Relaxed structures: Pb(111) on NbC(001) (rock salt structure)

The metal film is strained to fit the substrate, and the learned potential PET-MAD placed it. DFT then relaxed the substrate's upper half and the film's two nearest planes, with the rest of the film rigid.

The strained film alone (36 Pb atoms), relaxed in r2SCAN+rVV10:
36
Lattice="-6.3291 0 0 -3.1645 -15.8226 0 0 0 29.2222" pbc="T T F"
Pb -8.001 -13.205 15.146
Pb -4.867 -11.441 15.149
Pb -4.869 -7.928 15.139
Pb -1.645 -6.171 15.149
Pb -4.874 -4.42 15.141
Pb -1.665 -2.659 15.148
Pb -4.841 -14.961 15.151
Pb -7.975 -9.69 15.151
Pb -4.859 -0.888 15.155
Pb -6.883 -14.948 17.77
Pb -3.729 -13.164 17.77
Pb -6.876 -11.429 17.779
Pb -3.724 -9.651 17.776
Pb -6.87 -7.913 17.785
Pb -3.721 -6.148 17.779
Pb -6.87 -4.396 17.779
Pb -3.721 -2.639 17.774
Pb -0.554 -0.868 17.767
Pb -8.879 -14.938 20.607
Pb -5.714 -13.179 20.607
Pb -2.55 -11.421 20.607
Pb -5.714 -9.663 20.607
Pb -2.55 -7.905 20.607
Pb -5.714 -6.147 20.607
Pb -2.55 -4.389 20.607
Pb -5.714 -2.631 20.607
Pb -2.55 -0.873 20.607
Pb -4.659 -14.938 23.467
Pb -7.824 -13.179 23.467
Pb -4.659 -11.421 23.467
Pb -7.824 -9.663 23.467
Pb -4.659 -7.905 23.467
Pb -1.495 -6.147 23.467
Pb -4.659 -4.389 23.467
Pb -1.495 -2.631 23.467
Pb -4.659 -0.873 23.467

The substrate's slab alone (40 C and 40 Nb atoms), relaxed in r2SCAN+rVV10:
80
Lattice="-6.3291 0 0 -3.1645 -15.8226 0 0 0 29.2222" pbc="T T F"
C -6.33 -12.659 5.5
C -3.165 -12.659 5.5
C -6.33 -9.495 5.5
C -3.165 -9.495 5.5
C -6.33 -6.33 5.5
C -3.165 -6.33 5.5
C -6.33 -3.166 5.5
C -3.165 -3.166 5.5
C -3.165 -0.001 5.5
C -0.001 -0.001 5.5
Nb -7.912 -14.241 5.676
Nb -4.747 -14.241 5.676
Nb -7.912 -11.076 5.676
Nb -4.747 -11.076 5.676
Nb -4.747 -7.912 5.676
Nb -1.583 -7.912 5.676
Nb -4.747 -4.747 5.676
Nb -1.583 -4.747 5.676
Nb -4.747 -1.583 5.676
Nb -1.583 -1.583 5.676
C -7.911 -14.24 7.774
C -4.747 -14.24 7.774
Nb -6.329 -12.658 7.774
Nb -3.164 -12.658 7.774
C -7.911 -11.076 7.774
C -4.747 -11.076 7.774
Nb -6.329 -9.494 7.774
Nb -3.165 -9.494 7.774
C -4.747 -7.911 7.774
C -1.582 -7.911 7.774
Nb -6.329 -6.329 7.774
Nb -3.165 -6.329 7.774
C -4.747 -4.747 7.774
C -1.582 -4.747 7.774
Nb -6.329 -3.164 7.774
Nb -3.164 -3.164 7.774
C -4.747 -1.582 7.774
C -1.582 -1.582 7.774
Nb -3.165 0 7.774
Nb 0 0 7.774
Nb -7.912 -14.242 9.942
Nb -4.748 -14.242 9.942
Nb -7.912 -11.077 9.942
Nb -4.748 -11.077 9.942
Nb -4.748 -7.913 9.942
Nb -1.583 -7.913 9.942
Nb -4.748 -4.748 9.942
Nb -1.583 -4.748 9.942
Nb -4.748 -1.584 9.942
Nb -1.583 -1.584 9.942
C -6.33 -12.66 10.056
C -3.166 -12.66 10.056
C -6.33 -9.495 10.056
C -3.166 -9.495 10.056
C -6.33 -6.33 10.056
C -3.166 -6.33 10.056
C -6.33 -3.166 10.056
C -3.166 -3.166 10.056
C -3.166 -0.001 10.056
C -0.001 -0.001 10.056
Nb -6.33 -12.659 12.107
Nb -3.166 -12.659 12.107
Nb -6.33 -9.495 12.107
Nb -3.166 -9.495 12.107
Nb -6.33 -6.33 12.107
Nb -3.166 -6.33 12.107
Nb -6.33 -3.166 12.107
Nb -3.166 -3.166 12.107
Nb -3.166 -0.001 12.107
Nb -0.001 -0.001 12.107
C -7.912 -14.242 12.276
C -4.748 -14.242 12.276
C -7.912 -11.077 12.276
C -4.748 -11.077 12.276
C -4.748 -7.913 12.276
C -1.583 -7.913 12.276
C -4.748 -4.748 12.276
C -1.583 -4.748 12.276
C -4.748 -1.584 12.276
C -1.583 -1.584 12.276

The strained film alone (36 Pb atoms), relaxed in r2SCAN+rVV10:
36
Lattice="-6.3291 0 0 -3.1645 -15.8226 0 0 0 29.2222" pbc="T T F"
Pb -4.641 -14.951 14.766
Pb -7.805 -13.193 14.766
Pb -4.641 -11.435 14.766
Pb -7.805 -9.677 14.766
Pb -4.641 -7.919 14.766
Pb -1.476 -6.16 14.766
Pb -4.641 -4.402 14.766
Pb -1.476 -2.644 14.766
Pb -4.641 -0.886 14.766
Pb -6.72 -14.941 17.427
Pb -3.555 -13.183 17.427
Pb -6.72 -11.425 17.427
Pb -3.555 -9.667 17.427
Pb -6.72 -7.909 17.427
Pb -3.555 -6.151 17.427
Pb -6.72 -4.393 17.427
Pb -3.555 -2.635 17.427
Pb -0.391 -0.876 17.427
Pb -8.752 -14.944 20.296
Pb -5.588 -13.186 20.296
Pb -2.423 -11.428 20.296
Pb -5.588 -9.67 20.296
Pb -2.423 -7.912 20.296
Pb -5.588 -6.154 20.296
Pb -2.423 -4.396 20.296
Pb -5.588 -2.638 20.296
Pb -2.423 -0.88 20.296
Pb -4.533 -14.944 23.156
Pb -7.698 -13.186 23.156
Pb -4.533 -11.428 23.156
Pb -7.698 -9.67 23.156
Pb -4.533 -7.912 23.156
Pb -1.369 -6.154 23.156
Pb -4.533 -4.396 23.156
Pb -1.369 -2.638 23.156
Pb -4.533 -0.88 23.156
